Relaxed structures: PdIn5

A uniaxial stress strained PdIn5 along [110]. Positive strain is tensile. Indices refer to the conventional cell of the ordered crystal (P4/mmm). On the cubic axes of the simpler crystal in which Pd and In aren't told apart, [110] is of the type <100>. The atoms and the rest of the lattice relaxed, so that the only stress is the imposed one.

PdIn5 (P4/mmm), unstable to distortion according to a learned potential, relaxed in PBEsol (our DFT code):
{"group": "P4/mmm", "cell": {"a": 4.588, "c": 7.036}, "sites": [["In", "1d", 0.5, 0.5, 0.5], ["In", "4i", 0, 0.5, 0.2208], ["Pd", "1a", 0, 0, 0]]}

PdIn5 (P4/mmm), unstable to distortion according to a learned potential, relaxed in r2SCAN+rVV10 (our DFT code):
{"group": "P4/mmm", "cell": {"a": 4.589, "c": 7.02}, "sites": [["In", "1d", 0.5, 0.5, 0.5], ["In", "4i", 0, 0.5, 0.2217], ["Pd", "1a", 0, 0, 0]]}

PdIn5 (P4/mmm), unstable to distortion according to a learned potential, relaxed in HSE06 (our DFT code):
{"group": "P4/mmm", "cell": {"a": 4.6, "c": 7.168}, "sites": [["In", "1d", 0.5, 0.5, 0.5], ["In", "4i", 0, 0.5, 0.2186], ["Pd", "1a", 0, 0, 0]]}

PdIn5 (P4/mmm), unstable to distortion according to a learned potential, relaxed in LDA (SIESTA):
{"group": "P4/mmm", "cell": {"a": 4.554, "c": 6.936}, "sites": [["In", "1d", 0.5, 0.5, 0.5], ["In", "4i", 0, 0.5, 0.2228], ["Pd", "1a", 0, 0, 0]]}

PdIn5 (P4/mmm), -1.5% uniaxial strain along [110], relaxed in r2SCAN (our DFT code):
{"group": "Cmmm", "cell": {"a": 6.43, "b": 6.559, "c": 7.122}, "sites": [["In", "2c", 0, 0.5, 0.5], ["In", "8m", 0.25, 0.25, 0.2206], ["Pd", "2a", 0, 0, 0]]}

PdIn5 (P4/mmm), -1.5% uniaxial strain along [110], relaxed in PBEsol (our DFT code):
{"group": "Cmmm", "cell": {"a": 6.391, "b": 6.52, "c": 7.081}, "sites": [["In", "2c", 0, 0.5, 0.5], ["In", "8m", 0.25, 0.25, 0.2206], ["Pd", "2a", 0, 0, 0]]}

PdIn5 (P4/mmm), -1.5% uniaxial strain along [110], relaxed in r2SCAN+rVV10 (our DFT code):
{"group": "Cmmm", "cell": {"a": 6.393, "b": 6.518, "c": 7.072}, "sites": [["In", "2c", 0, 0.5, 0.5], ["In", "8m", 0.25, 0.25, 0.2215], ["Pd", "2a", 0, 0, 0]]}

PdIn5 (P4/mmm), -1.5% uniaxial strain along [110], relaxed in HSE06 (our DFT code):
{"group": "Cmmm", "cell": {"a": 6.413, "b": 6.547, "c": 7.208}, "sites": [["In", "2c", 0, 0.5, 0.5], ["In", "8m", 0.25, 0.25, 0.2185], ["Pd", "2a", 0, 0, 0]]}

PdIn5 (P4/mmm), -1.5% uniaxial strain along [110], relaxed in LDA (SIESTA):
{"group": "Cmmm", "cell": {"a": 6.344, "b": 6.475, "c": 6.979}, "sites": [["In", "2c", 0, 0.5, 0.5], ["In", "8m", 0.25, 0.25, 0.2226], ["Pd", "2a", 0, 0, 0]]}

PdIn5 (P4/mmm), -0.75% uniaxial strain along [110], relaxed in r2SCAN (our DFT code):
{"group": "Cmmm", "cell": {"a": 6.479, "b": 6.544, "c": 7.096}, "sites": [["In", "2c", 0, 0.5, 0.5], ["In", "8m", 0.25, 0.25, 0.2207], ["Pd", "2a", 0, 0, 0]]}

PdIn5 (P4/mmm), -0.75% uniaxial strain along [110], relaxed in PBEsol (our DFT code):
{"group": "Cmmm", "cell": {"a": 6.44, "b": 6.506, "c": 7.056}, "sites": [["In", "2c", 0, 0.5, 0.5], ["In", "8m", 0.25, 0.25, 0.2207], ["Pd", "2a", 0, 0, 0]]}

PdIn5 (P4/mmm), -0.75% uniaxial strain along [110], relaxed in r2SCAN+rVV10 (our DFT code):
{"group": "Cmmm", "cell": {"a": 6.442, "b": 6.505, "c": 7.044}, "sites": [["In", "2c", 0, 0.5, 0.5], ["In", "8m", 0.25, 0.25, 0.2216], ["Pd", "2a", 0, 0, 0]]}

PdIn5 (P4/mmm), -0.75% uniaxial strain along [110], relaxed in HSE06 (our DFT code):
{"group": "Cmmm", "cell": {"a": 6.461, "b": 6.527, "c": 7.186}, "sites": [["In", "2c", 0, 0.5, 0.5], ["In", "8m", 0.25, 0.25, 0.2186], ["Pd", "2a", 0, 0, 0]]}

PdIn5 (P4/mmm), -0.75% uniaxial strain along [110], relaxed in LDA (SIESTA):
{"group": "Cmmm", "cell": {"a": 6.392, "b": 6.458, "c": 6.957}, "sites": [["In", "2c", 0, 0.5, 0.5], ["In", "8m", 0.25, 0.25, 0.2227], ["Pd", "2a", 0, 0, 0]]}

PdIn5 (P4/mmm), +0.75% uniaxial strain along [110], relaxed in r2SCAN (our DFT code):
{"group": "Cmmm", "cell": {"a": 6.513, "b": 6.577, "c": 7.052}, "sites": [["In", "2c", 0, 0.5, 0.5], ["In", "8m", 0.25, 0.25, 0.2208], ["Pd", "2a", 0, 0, 0]]}

PdIn5 (P4/mmm), +0.75% uniaxial strain along [110], relaxed in PBEsol (our DFT code):
{"group": "Cmmm", "cell": {"a": 6.472, "b": 6.537, "c": 7.016}, "sites": [["In", "2c", 0, 0.5, 0.5], ["In", "8m", 0.25, 0.25, 0.2209], ["Pd", "2a", 0, 0, 0]]}

PdIn5 (P4/mmm), +0.75% uniaxial strain along [110], relaxed in r2SCAN+rVV10 (our DFT code):
{"group": "Cmmm", "cell": {"a": 6.477, "b": 6.539, "c": 6.996}, "sites": [["In", "2c", 0, 0.5, 0.5], ["In", "8m", 0.25, 0.25, 0.2219], ["Pd", "2a", 0, 0, 0]]}

PdIn5 (P4/mmm), +0.75% uniaxial strain along [110], relaxed in HSE06 (our DFT code):
{"group": "Cmmm", "cell": {"a": 6.486, "b": 6.559, "c": 7.143}, "sites": [["In", "2c", 0, 0.5, 0.5], ["In", "8m", 0.25, 0.25, 0.2187], ["Pd", "2a", 0, 0, 0]]}

PdIn5 (P4/mmm), +0.75% uniaxial strain along [110], relaxed in LDA (SIESTA):
{"group": "Cmmm", "cell": {"a": 6.425, "b": 6.489, "c": 6.914}, "sites": [["In", "2c", 0, 0.5, 0.5], ["In", "8m", 0.25, 0.25, 0.2229], ["Pd", "2a", 0, 0, 0]]}

PdIn5 (P4/mmm), +1.5% uniaxial strain along [110], relaxed in r2SCAN (our DFT code):
{"group": "Cmmm", "cell": {"a": 6.502, "b": 6.626, "c": 7.026}, "sites": [["In", "2c", 0, 0.5, 0.5], ["In", "8m", 0.25, 0.25, 0.221], ["Pd", "2a", 0, 0, 0]]}

PdIn5 (P4/mmm), +1.5% uniaxial strain along [110], relaxed in PBEsol (our DFT code):
{"group": "Cmmm", "cell": {"a": 6.458, "b": 6.586, "c": 6.993}, "sites": [["In", "2c", 0, 0.5, 0.5], ["In", "8m", 0.25, 0.25, 0.221], ["Pd", "2a", 0, 0, 0]]}

PdIn5 (P4/mmm), +1.5% uniaxial strain along [110], relaxed in r2SCAN+rVV10 (our DFT code):
{"group": "Cmmm", "cell": {"a": 6.467, "b": 6.588, "c": 6.966}, "sites": [["In", "2c", 0, 0.5, 0.5], ["In", "8m", 0.25, 0.25, 0.2221], ["Pd", "2a", 0, 0, 0]]}

PdIn5 (P4/mmm), +1.5% uniaxial strain along [110], relaxed in HSE06 (our DFT code):
{"group": "Cmmm", "cell": {"a": 6.48, "b": 6.608, "c": 7.105}, "sites": [["In", "2c", 0, 0.5, 0.5], ["In", "8m", 0.25, 0.25, 0.2189], ["Pd", "2a", 0, 0, 0]]}

PdIn5 (P4/mmm), +1.5% uniaxial strain along [110], relaxed in LDA (SIESTA):
{"group": "Cmmm", "cell": {"a": 6.412, "b": 6.537, "c": 6.888}, "sites": [["In", "2c", 0, 0.5, 0.5], ["In", "8m", 0.25, 0.25, 0.2231], ["Pd", "2a", 0, 0, 0]]}

PdIn5 (P4/mmm), +1.5% uniaxial strain along [110], other dimensions held, relaxed in r2SCAN (our DFT code):
{"group": "Cmmm", "cell": {"a": 6.528, "b": 6.626, "c": 7.074}, "sites": [["In", "2c", 0, 0.5, 0.5], ["In", "8m", 0.25, 0.25, 0.2201], ["Pd", "2a", 0, 0, 0]]}

PdIn5 (P4/mmm), +1.5% uniaxial strain along [110], other dimensions held, relaxed in PBEsol (our DFT code):
{"group": "Cmmm", "cell": {"a": 6.488, "b": 6.586, "c": 7.036}, "sites": [["In", "2c", 0, 0.5, 0.5], ["In", "8m", 0.25, 0.25, 0.2202], ["Pd", "2a", 0, 0, 0]]}

PdIn5 (P4/mmm), +1.5% uniaxial strain along [110], other dimensions held, relaxed in r2SCAN+rVV10 (our DFT code):
{"group": "Cmmm", "cell": {"a": 6.49, "b": 6.588, "c": 7.02}, "sites": [["In", "2c", 0, 0.5, 0.5], ["In", "8m", 0.25, 0.25, 0.2212], ["Pd", "2a", 0, 0, 0]]}

PdIn5 (P4/mmm), +1.5% uniaxial strain along [110], other dimensions held, relaxed in HSE06 (our DFT code):
{"group": "Cmmm", "cell": {"a": 6.51, "b": 6.608, "c": 7.161}, "sites": [["In", "2c", 0, 0.5, 0.5], ["In", "8m", 0.25, 0.25, 0.2179], ["Pd", "2a", 0, 0, 0]]}

PdIn5 (P4/mmm), +1.5% uniaxial strain along [110], other dimensions held, relaxed in LDA (SIESTA):
{"group": "Cmmm", "cell": {"a": 6.441, "b": 6.537, "c": 6.936}, "sites": [["In", "2c", 0, 0.5, 0.5], ["In", "8m", 0.25, 0.25, 0.2222], ["Pd", "2a", 0, 0, 0]]}
